Relaxed structures: amorphous Sb32As27Te27S14

A learned potential made each cell by melting and quenching, and DFT then relaxed it at 0 K.

A cell of the glass, with its volume free (As27S14Sb31Te27), relaxed in r2SCAN+rVV10:
99
Lattice="14.4142 0 0 0 14.4142 0 0 0 14.4142" pbc="T T T"
Sb 7.811 12.089 0.22
Sb 5.769 5.957 0.273
Sb 9.426 1.947 0.426
Te 9.639 5.951 0.439
Te 0.104 11.169 0.473
As 3.782 11.713 0.535
Sb 2.367 6.036 0.582
Te 14.046 6.722 0.594
As 7.724 7.768 0.701
As 4.069 14.175 0.938
As 9.98 11.002 1.425
Sb 12.005 13.134 1.591
Te 7.635 0.089 1.737
Te 13.967 0.89 1.928
As 3.234 2.743 2.04
Te 7.298 4.162 2.023
Te 5.818 11.176 2.127
As 2.037 11.341 2.26
As 2.285 8.949 2.911
As 2.763 0.444 2.952
Sb 12.911 3.875 3.072
S 1.791 4.086 3.129
As 5.431 2.686 3.193
Sb 12.156 7.851 3.209
S 5.35 6.884 3.31
S 10.887 2.353 3.365
Sb 8.872 9.636 3.547
S 11.18 5.644 3.698
Sb 10.064 14.112 3.723
As 4.822 0.054 4.339
Te 13.611 11.224 4.251
Sb 7.504 6.359 4.434
Sb 4.549 8.948 4.425
As 14.235 7.132 4.759
Te 8.377 12.008 4.925
S 10.768 8.883 4.982
As 1.086 9.191 5.123
As 4.617 3.841 5.184
Te 3.443 12.376 5.299
Sb 0.696 13.497 5.274
Sb 9.739 3.262 5.405
S 13.561 3.258 5.395
S 12.1 14.125 5.5
Sb 1.522 3.941 5.609
Te 7.95 1.082 5.8
As 6.696 4.522 6.243
As 4.432 1.603 6.32
Te 2.978 7.395 6.335
Sb 11.574 11.802 6.27
S 2.145 1.632 6.367
Te 7.269 8.568 6.455
Te 13.112 7.265 7.14
Sb 11.329 2.077 7.548
Sb 5.582 6.381 7.932
Sb 9.279 7.091 7.89
Te 4.476 11 7.924
As 0.898 12.812 7.901
As 10.359 14.056 8.161
Sb 0.806 5.729 8.337
As 14.047 0.487 8.362
As 13.238 11.589 8.404
Sb 7.573 2.031 8.581
S 9.594 3.414 8.812
Te 7.212 12.642 8.955
Te 3.864 4.189 9.117
Sb 2.256 9.515 9.062
Te 9.931 9.523 9.19
S 7.596 6.252 9.47
As 12.334 13.579 9.617
Te 3.676 0.254 9.697
Te 13.254 3.84 9.75
As 8.776 0.081 9.987
Te 4.879 8.932 9.956
Sb 12.522 8.963 10.234
Sb 0.989 1.785 10.326
As 1.059 7.189 10.51
Sb 5.202 12.634 10.969
Sb 5.4 2.025 11.168
Sb 3.433 6.083 11.246
Te 1.661 11.377 11.153
S 11.657 6.987 11.524
Sb 11.867 1.689 11.673
Sb 13.642 5.627 12.138
Te 12.001 11.003 12.219
As 14.122 0.413 12.288
Sb 8.867 4.883 12.29
S 6.419 5.441 12.396
S 6.165 14.353 12.459
S 8.172 2.544 12.811
As 2.216 4.295 12.839
Te 8.127 8.911 12.772
Sb 0.834 9.31 12.879
As 4.054 2.706 13.436
As 2.706 0.607 13.474
Te 10.597 14.026 13.589
Te 11.983 3.634 13.696
Te 3.429 8.408 13.721
Sb 10.722 9.164 13.952
As 0.601 1.838 14.114

A cell of the glass, with its volume free (As27S14Sb33Te27), relaxed in r2SCAN+rVV10:
101
Lattice="14.4784 0 0 0 14.4784 0 0 0 14.4784" pbc="T T T"
As 8.717 5.552 0.034
Sb 10.267 7.81 0.192
Sb 14.34 8.082 0.422
Te 3.623 3.225 0.811
Te 4.496 11.275 0.791
Sb 3.763 14.036 0.82
S 12.802 3.727 0.961
S 7.797 9.703 1.146
As 9.339 1.802 1.231
Sb 13.811 1.201 1.337
Te 6.538 6.235 1.311
As 1.336 5.969 1.35
Te 12.103 10.933 1.492
As 3.199 7.607 1.597
Sb 14.301 12.688 1.882
Te 5.986 0.699 2.155
Sb 9.82 12.58 2.161
Te 1.616 9.678 2.301
As 11.106 0.475 2.378
Sb 6.621 11.371 2.616
S 12.357 7.36 2.84
S 2.441 13.886 2.918
Te 9.313 3.569 3.213
Sb 6.239 4.796 3.744
Sb 13.51 5.363 3.871
Te 4.101 6.857 3.986
S 8.106 8.333 4.113
Sb 13.812 9.026 4.146
Sb 3.994 0.781 4.313
Te 13.274 13.109 4.522
As 8.428 14.25 4.596
Te 1.869 3.762 4.654
Sb 5.918 9.301 4.655
Te 14.343 1.385 4.777
Sb 10.445 1.506 4.879
S 0.404 7.022 5.129
S 5.027 13.311 5.377
Sb 8.125 6.321 5.555
Sb 9.839 12.179 5.588
Te 11.562 4.866 5.945
S 6.049 2.402 6.069
Te 1.219 10.4 6.404
As 1.563 0.529 6.622
Sb 6.821 0.109 6.749
Te 11.903 9.304 6.739
Te 7.421 11.235 6.884
As 2.363 2.887 7.048
As 4.7 5.445 6.959
As 6.147 7.392 7.065
Te 3.442 8.985 7.192
S 11.02 13.595 7.252
As 9.76 8.06 7.632
Sb 12.8 2.587 7.745
Sb 13.256 6.839 7.712
As 2.595 6.504 7.842
Te 9.352 1.807 7.878
Sb 13.066 12.317 7.962
As 0.513 4.136 8.181
As 8.374 4.165 8.262
Sb 5.742 3.375 8.405
Sb 3.975 12.164 8.395
Te 0.09 0.308 8.833
S 4.232 0.058 9.053
As 10.948 6.601 9.207
Sb 8.529 9.891 9.194
As 6.931 7.746 9.41
As 14.325 8.62 9.582
Te 1.629 11.444 9.796
S 11.934 11.894 10.114
As 2.978 6.319 10.271
Te 12.33 3.587 10.386
Sb 2.117 3.715 10.354
Sb 7.174 0.891 10.524
As 4.885 8.798 10.454
S 8.393 13.215 10.452
Sb 10.738 14.068 10.549
Te 5.631 11.324 10.6
Sb 9.529 4.173 10.712
Sb 11.982 8.474 10.847
As 0.793 7.052 11.169
Sb 3.28 0.663 11.384
Te 5.707 4.386 11.652
S 8.958 1.97 11.849
As 14.011 0.441 12.071
Sb 7.721 6.356 12.117
Sb 2.495 12.45 12.259
Te 9.421 9.518 12.478
As 5.602 0.368 12.745
As 0.673 3.878 12.678
Te 1.699 8.858 12.869
Te 12.298 6.565 13
Te 5.559 8.195 13.015
S 0.139 12.91 12.983
Sb 11.168 12.743 13.096
As 1.204 1.597 13.492
As 7.145 10.437 13.602
As 12.202 0.668 13.75
As 2.543 5.121 13.809
Sb 6.127 2.729 13.977
Sb 10.988 3.158 13.984
Te 8.609 13.257 14.149

A cell of the glass, with its volume free (As27S14Sb31Te27), relaxed in r2SCAN+rVV10:
99
Lattice="14.4488 0 0 0 14.4488 0 0 0 14.4488" pbc="T T T"
Te 6.282 13.251 0.466
Te 0.479 8.053 0.643
S 8.806 6.383 0.933
Te 10.145 13.587 1.023
Te 8.294 10.287 1.074
Sb 11.171 5.802 1.201
Te 13.929 0.115 1.415
Te 5.697 8.705 1.436
Sb 11.74 1.897 1.645
As 2.232 6.344 1.666
Sb 4.302 11.509 1.783
Sb 12.43 12.21 1.895
As 6.936 0.821 2.114
Te 11.983 8.445 2.092
As 13.743 3.737 2.346
Te 2.891 14.168 2.291
As 3.79 3.422 2.466
As 3.454 8.173 2.783
S 1.055 11.326 2.953
As 5.566 5.046 3.139
Te 9.649 9.425 3.349
As 8.743 3.197 3.453
Sb 4.839 1.247 3.755
As 0.574 2.2 3.772
Sb 8.307 13.724 3.876
Sb 0.658 9.084 4.003
Te 5.853 10.923 4.074
As 11.575 1 4.223
Te 10.198 5.298 4.23
As 1.847 5.926 4.177
As 12.797 4.692 4.429
As 2.463 3.59 4.54
As 4.212 6.626 4.557
Sb 11.715 12.823 4.683
As 6.693 3.537 4.785
Sb 2.186 12.584 4.784
As 9.353 1.472 5.122
S 13.14 9.517 5.583
Te 6.018 13.231 5.663
Sb 13.19 2.439 5.878
Sb 7.408 7.221 6.029
Te 2.451 9.861 6.147
Te 14.166 13.306 6.087
Te 2.667 1.139 7.147
Te 9.987 7.819 7.132
Sb 13.495 6.326 7.228
Sb 7.331 4.585 7.264
S 0.468 4.323 7.461
Te 4.416 4.774 7.481
S 6.03 8.651 7.513
Sb 14.443 10.43 7.484
Te 8.088 11.327 7.633
Te 10.484 3.48 7.667
As 9.575 13.468 7.83
Te 6.855 1.276 7.975
Te 4.21 11.604 8.707
Te 0.787 7.852 8.835
Sb 1.916 13.327 8.781
Sb 11.145 5.831 8.943
Sb 4.413 2.277 9.041
Sb 11.851 12.64 9.015
Sb 4.873 7.307 9.207
S 11.617 10.213 9.263
Sb 9.258 9.552 9.515
Te 13.85 0.989 9.679
Sb 0.958 3.345 9.713
As 8.191 14.228 9.767
S 7.01 6.425 10.065
S 13.72 4.79 10.763
As 5.225 12.725 10.845
As 9.857 1.179 10.888
As 0.519 11.725 11.014
Sb 6.428 4.144 11.079
As 2.124 9.843 11.17
As 3.321 14.175 11.427
S 2.26 6.236 11.813
Te 5.841 8.882 11.774
Sb 11.236 13.404 11.758
Sb 0.394 7.928 11.907
S 6.309 1.404 12.009
Sb 9.18 4.406 12.04
Te 9.034 11.587 11.973
As 10.325 7.807 12.314
Sb 13.925 0.717 12.627
As 5.094 11.188 12.781
As 1.742 12.927 12.835
S 1.324 2.41 12.886
Te 13.235 10.988 12.943
Sb 14.134 4.259 13.145
Sb 8.471 0.952 13.199
S 12.298 2.572 13.156
As 8.299 6.7 13.227
S 11.831 6.451 13.273
Sb 3.919 7.215 13.387
As 2.768 10.72 13.403
Te 5.28 4.768 13.606
Sb 4.541 0.812 13.706
Sb 10.614 9.971 13.877
S 8.796 3.185 14.125

A cell of the glass, with its volume free (As27S14Sb33Te27), relaxed in r2SCAN+rVV10:
101
Lattice="14.6396 0 0 0 14.6396 0 0 0 14.6396" pbc="T T T"
Te 7.858 6.843 0.25
As 10.536 1.011 0.372
Sb 5.149 3.495 0.572
As 12.727 1.934 1.073
Te 1.845 2.655 1.081
As 13.82 14.356 1.157
Te 6.068 10.169 1.299
Te 14.597 11.05 1.285
Sb 3.278 10.853 1.46
As 11.743 8.387 1.58
Sb 4.329 6.073 1.761
Sb 10.812 5.852 1.865
Sb 11.29 13.516 1.867
Sb 0.442 8.429 2.245
Sb 9.519 9.757 2.215
As 5.933 14.501 2.248
Te 13.45 5.301 2.81
As 5.806 2.269 2.86
S 2.848 8.806 2.857
As 8.379 14.106 2.866
Sb 2.302 4.542 3.227
S 9.224 3.311 3.342
As 2.914 12.758 3.408
As 11.922 1.47 3.51
Sb 8.08 7.882 3.95
As 6.327 11.591 3.95
As 3.695 2.384 4.116
Sb 0.844 0.663 4.283
Te 10.541 11.229 4.408
As 4.986 13.634 4.359
Sb 9.292 1.214 4.65
Te 13.905 9.415 4.621
S 13.153 14.554 4.551
Te 6.094 5.486 4.861
S 9.955 6.574 4.904
As 8.357 12.634 4.938
Sb 12.758 3.631 4.951
S 0.353 2.869 5.519
Sb 8.678 4.521 5.501
As 5.411 9.95 5.576
Sb 2.36 11.433 5.718
Te 2.605 6.688 5.828
As 4.898 3.394 6.009
Te 6.705 1.493 6.262
Te 7.821 9.317 6.376
Sb 14.578 7.41 6.608
Te 1.093 13.77 6.685
Sb 4.859 11.922 7.276
Te 11.215 13.705 7.327
Sb 2.624 4.425 7.713
S 10.938 2.465 7.792
Te 11.034 8.929 7.814
Sb 12.663 11.266 7.755
Te 0.92 9.496 8.236
Sb 11.532 4.851 8.333
Te 3.57 1.062 8.353
Sb 4.436 7.776 8.596
Te 8.788 13.969 8.683
S 14.5 1.662 8.768
Te 8.87 5.506 8.895
Sb 8.666 2.435 8.971
S 4.566 5.177 8.989
S 4.355 10.511 9.241
Te 0.725 5.78 9.484
Sb 7.503 9.717 9.756
Sb 12.443 1.677 10.147
As 2.11 7.918 10.084
Te 1.341 12.703 10.097
Sb 5.428 2.281 10.158
S 12.859 11.452 10.176
S 6.297 7.658 10.302
As 10.043 8.793 10.259
Sb 1.535 0.9 10.404
S 6.255 14.608 10.445
S 12.373 4.129 10.548
Sb 10.55 11.339 10.985
Sb 3.836 12.341 11.359
As 9.471 2.383 11.546
Sb 8.246 0.034 11.932
As 2.199 3.872 11.852
As 7.644 3.924 12.161
Te 3.91 5.849 12.228
Te 7.341 10.64 12.471
Sb 9.273 6.063 12.554
Te 13.925 1.836 12.699
Sb 4.051 2.106 12.818
Te 2.957 10.014 12.756
Te 13.872 7.967 13.009
Sb 0.088 10.732 13.05
As 11.176 14.223 13.072
As 11.752 10.831 13.338
As 13.644 13.958 13.401
Sb 5.866 8.524 13.569
Te 2.981 14.283 13.604
As 11.369 8.442 13.763
S 6.91 0.976 13.912
Te 11.445 4.846 13.916
Sb 0.826 4.688 14.066
As 7.702 3.024 14.443
As 2.635 6.697 14.404
As 10.169 12.347 14.38

A cell of the glass, with its volume free (As27S14Sb31Te27), relaxed in r2SCAN+rVV10:
99
Lattice="14.4748 0 0 0 14.4748 0 0 0 14.4748" pbc="T T T"
S 3.76 4.072 0.243
Sb 5.274 0.351 0.278
Sb 10.908 0.254 0.362
S 1.716 7.13 0.537
Sb 5.147 7.508 0.532
S 8.372 0.334 0.744
As 7.357 5.939 0.779
Te 3.498 10.711 0.836
As 2.675 0.833 0.921
Te 0.045 3.415 1.036
Te 10.483 11.026 1.165
As 1.146 12.21 1.17
As 8.925 7.793 1.367
Te 6.933 9.642 1.413
Te 10.265 4.261 1.561
S 12.974 7.152 1.738
As 14.318 10.252 1.957
Te 5.959 2.43 2.113
As 3.336 2.927 2.155
As 11.669 2.021 2.282
Te 13.468 13.986 2.257
As 4.485 12.365 2.64
Sb 0.759 6.683 2.675
Te 8.225 13.26 2.708
As 2.364 13.703 2.815
As 6.918 5.436 3.198
Te 4.516 6.558 3.168
As 1.444 9.182 3.438
Sb 12.544 11.562 3.522
Sb 11.478 6.62 3.63
As 9.775 1.879 3.815
S 8.198 7.101 4.185
As 6.231 14.325 4.178
As 12.793 4.308 4.33
Sb 6.52 9.022 4.331
S 12.279 8.72 4.925
Te 8.587 10.867 5.049
Te 4.193 11.193 5.07
Te 14.217 1.062 5.283
Sb 10.451 14.201 5.269
As 1.58 4.042 5.437
As 7.298 1.683 5.508
As 10.875 3.324 5.552
Sb 0.116 9.062 5.742
Te 3.323 0.65 5.834
Te 14.404 11.852 5.86
S 5.121 4.288 5.962
As 14.05 5.301 6.206
Sb 6.522 12.512 6.194
As 12.052 1.418 6.681
Sb 3.232 5.721 6.7
S 8.559 0.321 6.845
Sb 7.747 5.754 6.833
As 1.401 2.159 7.055
Te 10.582 6.391 7.137
Sb 5.242 2.146 7.26
Te 6.758 8.268 7.632
As 13.638 3.699 8.071
Sb 10.959 9.008 8.295
Te 10.308 12.229 8.267
Sb 10.977 3.999 8.677
As 14.017 7.282 8.708
Te 4.168 11.338 9.031
Sb 1.684 8.81 9.137
Te 7.325 4.201 9.218
Sb 1.868 13.062 9.246
Te 3.009 4.672 9.308
As 8.114 11.331 9.402
As 8.583 8.877 9.545
Te 14.394 10.974 9.768
Te 13.581 0.749 9.881
Sb 0.255 5.087 10.097
As 12.35 7.945 10.391
Sb 8.549 1.068 10.494
Sb 5.773 0.107 10.702
Sb 4.813 7.321 10.683
Sb 11.93 12.914 10.75
Te 11.335 5.576 10.991
S 10.939 10.434 11.477
S 1.682 2.751 11.849
Sb 7.708 5.302 11.808
Te 2.339 8.194 11.815
S 6.134 9.093 11.927
Sb 4.413 10.914 11.913
Sb 8.625 11.432 12.076
Te 2.328 13.519 12.051
As 9.783 13.852 12.134
S 6.212 12.731 12.298
S 5.287 5.585 12.357
Sb 0.004 1.19 12.551
As 5.232 1.969 12.6
Te 11.602 2.426 12.813
Sb 7.873 2.558 12.915
Sb 0.507 11.457 12.913
S 13.033 12.815 13.169
Te 9.777 7.714 13.399
Sb 1.652 4.835 13.655
Sb 11.864 9.652 13.674
Sb 12.376 4.831 14.261

A cell of the glass, with its volume free (As27S14Sb33Te27), relaxed in r2SCAN+rVV10:
101
Lattice="14.5807 0 0 0 14.5807 0 0 0 14.5807" pbc="T T T"
As 9.372 0.98 0.06
Sb 5.356 11.027 0.265
Te 13.995 4.528 0.615
Te 0.068 14.29 0.594
Sb 3.506 7.171 0.831
Te 11.729 12.434 0.923
As 3.931 13.945 1.099
S 6.762 5.547 1.188
Te 10.468 6.538 1.421
Sb 2.101 1.408 1.532
S 9.481 2.705 1.455
Sb 7.884 7.714 1.7
Sb 12.385 9.502 1.801
Sb 12.917 1.642 2.115
As 1.014 5.89 2.197
As 0.359 10.591 2.296
Te 7.92 12.169 2.422
Sb 6.748 0.176 2.45
As 4.176 10.311 2.592
As 13.679 7.243 2.993
S 4.904 2.584 3.07
As 3.353 12.632 3.096
As 7.369 4.728 3.272
As 0.45 1.834 3.798
Te 11.782 3.988 3.784
Te 11.097 0.108 3.886
As 6.274 9.974 3.854
As 5.004 4.73 3.995
Te 13.754 12.315 4.046
As 0.537 8.872 4.118
As 8.062 6.92 4.279
As 5.21 13.613 4.385
Sb 8.545 1.29 4.519
As 2.568 7.498 4.552
As 5.73 7.6 4.668
Sb 1.353 5.068 4.756
S 11.829 9.279 4.891
Sb 4.05 1.354 5.131
Sb 1.083 14.128 5.093
Sb 13.139 5.899 5.425
As 10.035 11.988 5.431
Sb 12.219 2.138 5.891
As 8.139 13.577 5.921
Sb 13.713 10.054 6.177
Te 2.696 10.878 6.194
Sb 5.828 11.118 6.299
S 6.09 1.96 6.402
Sb 5.824 4.413 6.598
As 8.601 10.425 6.768
Sb 10.112 8.042 6.867
Te 9.853 3.237 7.049
S 14.159 14.076 7.053
S 0.003 7.67 7.239
Sb 2.807 8.025 7.216
Te 5.756 8.303 7.208
S 13.609 4.033 7.363
As 11.127 12.741 7.622
Te 3.237 4.79 7.658
Te 3.322 0.268 7.995
S 8.705 6.363 8.14
As 9.151 14.113 8.092
Sb 0.155 1.345 8.772
As 9.169 11.704 8.829
Sb 2.242 12.168 8.754
Te 11.625 9.334 8.945
Sb 11.789 3.859 9.066
S 12.283 1.455 9.379
Sb 13.795 7.603 9.571
As 5.444 0.442 9.67
S 4.115 11.038 9.815
S 5.79 2.629 10.073
Sb 7.519 6.695 10.245
Te 7.237 9.479 10.348
Te 2.871 7.098 10.449
Te 0.28 10.097 10.437
As 3.643 3.372 10.653
Te 0.495 3.944 10.733
Te 9.222 2.01 10.97
Te 0.479 14.119 10.962
Te 10.942 12.704 11.589
As 4.089 14.224 11.598
Sb 2.921 9.642 11.761
Sb 9.776 9.563 11.842
As 4.368 5.438 11.901
Te 9.809 6.685 11.875
Te 6.49 13.783 12.618
Sb 0.539 1.823 12.677
Sb 11.341 1.489 12.757
Sb 0.544 6.003 12.931
Sb 3.519 1.893 12.984
Sb 13.12 11.754 13.05
Sb 7.35 1.86 13.069
S 11.661 3.862 13.374
Te 12.494 8.966 13.504
Te 5.352 8.455 13.586
As 2.883 5.024 13.823
S 8.678 10.023 14.037
Te 2.756 12.121 14.134
Sb 9.433 4.541 14.265
Sb 9.164 12.407 14.278
Te 1.263 8.596 14.446
